Relaxed structures: β-In0.25Ga1.75O3/β-Al0.75In0.25GaO3 on β-In0.25Ga1.75O3(001)

Each layer is strained to the substrate's lattice, and an alloy is one ordered cell. In a superlattice, the layers' middles were held while the interfaces relaxed.

Bulk beta-Al0.75In0.25GaO3, strained in its (001) plane (Al0.75In0.25GaO3), relaxed in r2SCAN:
{"group": "Pm", "cell": {"a": 5.766, "b": 3.086, "c": 12.387, "beta": 102.95}, "sites": [["Al", "1a", 0.6601, 0, 0.3343], ["Al", "1b", 0.1477, 0.5, 0.8514], ["Al", "1b", 0.8404, 0.5, 0.1591], ["Ga", "1a", 0.2921, 0, 0.0914], ["Ga", "1a", 0.7012, 0, 0.9209], ["Ga", "1b", 0.2046, 0.5, 0.396], ["Ga", "1b", 0.8009, 0.5, 0.5778], ["In", "1a", 0.3419, 0, 0.6587], ["O", "1a", 0.0415, 0, 0.1618], ["O", "1a", 0.2367, 0, 0.4803], ["O", "1a", 0.3829, 0, 0.8404], ["O", "1a", 0.6099, 0, 0.1751], ["O", "1a", 0.7677, 0, 0.4916], ["O", "1a", 0.9537, 0, 0.8519], ["O", "1b", 0.0917, 0.5, 0.6834], ["O", "1b", 0.2555, 0.5, 0.0064], ["O", "1b", 0.4645, 0.5, 0.3337], ["O", "1b", 0.5833, 0.5, 0.6624], ["O", "1b", 0.7377, 0.5, 0.0062], ["O", "1b", 0.8861, 0.5, 0.3171]]}

A superlattice of the two layers (7 Al, 28 Ga, 5 In and 60 O atoms), relaxed in r2SCAN:
100
Lattice="12.436 0 0 0 3.086 0 5.5903 0 28.2719" pbc="T T T"
O 8.152 1.543 0.443
O 1.841 0 0.675
Ga 4.664 1.543 1.086
Ga 11.145 0 1.235
O 5.645 0 1.356
O 12.139 1.543 1.493
In 7.76 0 1.77
Al 1.536 1.543 1.78
O 3.346 1.543 2.416
O 9.819 0 2.566
O 1.393 0 3.162
O 7.678 1.543 3.308
Al 3.221 0 3.775
Al 9.613 1.543 3.941
O 5.111 0 4.046
O 11.476 1.543 4.2
Ga 6.109 1.543 4.347
Ga 12.465 0 4.473
O 2.946 1.543 4.865
O 9.35 0 5.027
O 6.742 1.543 6.039
O 12.896 0 6.27
Ga 3.274 1.543 6.668
Ga 9.762 0 6.826
O 4.25 0 6.96
O 10.756 1.543 7.099
In 6.366 0 7.369
Al 12.587 1.543 7.38
O 1.961 1.543 8.008
O 8.432 0 8.157
O 12.445 0 8.76
O 6.293 1.543 8.908
Al 14.273 0 9.369
Al 8.227 1.543 9.534
O 3.725 0 9.648
O 10.089 1.543 9.799
Ga 4.722 1.543 9.947
Ga 11.079 0 10.07
O 13.998 1.543 10.46
O 7.964 0 10.619
O 5.346 1.543 11.641
O 11.505 0 11.865
Ga 14.327 1.543 12.263
Ga 8.382 0 12.414
O 2.854 0 12.569
O 9.364 1.543 12.696
In 4.964 0 12.972
Al 11.194 1.543 12.978
O 13.009 1.543 13.592
O 7.044 0 13.731
O 11.026 0 14.338
O 4.868 1.543 14.496
Ga 12.908 0 15.007
Ga 6.84 1.543 15.153
O 14.845 0 15.321
O 8.76 1.543 15.455
Ga 3.387 1.543 15.627
Ga 9.737 0 15.704
O 12.577 1.543 16.156
O 6.525 0 16.292
O 4.01 1.543 17.324
O 10.199 0 17.492
Ga 12.978 1.543 17.947
Ga 6.964 0 18.08
O 13.948 0 18.227
O 7.936 1.543 18.341
In 16.043 0 18.657
Ga 9.833 1.543 18.652
O 11.712 1.543 19.319
O 5.67 0 19.431
O 9.677 0 20.066
O 15.947 1.543 20.188
Ga 11.571 0 20.719
Ga 5.475 1.543 20.853
O 13.508 0 21.023
O 7.399 1.543 21.145
Ga 14.48 1.543 21.335
Ga 8.37 0 21.414
O 11.237 1.543 21.868
O 5.171 0 21.998
O 15.099 1.543 23.035
O 8.839 0 23.2
Ga 11.627 1.543 23.66
Ga 5.61 0 23.79
O 12.597 0 23.94
O 6.582 1.543 24.048
In 14.695 0 24.367
Ga 8.475 1.543 24.361
O 10.355 1.543 25.026
O 16.755 0 25.144
O 8.319 0 25.779
O 14.598 1.543 25.897
Ga 10.208 0 26.419
Ga 16.568 1.543 26.567
O 12.142 0 26.719
O 6.056 1.543 26.851
Ga 13.115 1.543 27.021
Ga 7.023 0 27.144
O 9.863 1.543 27.569
O 16.276 0 27.719
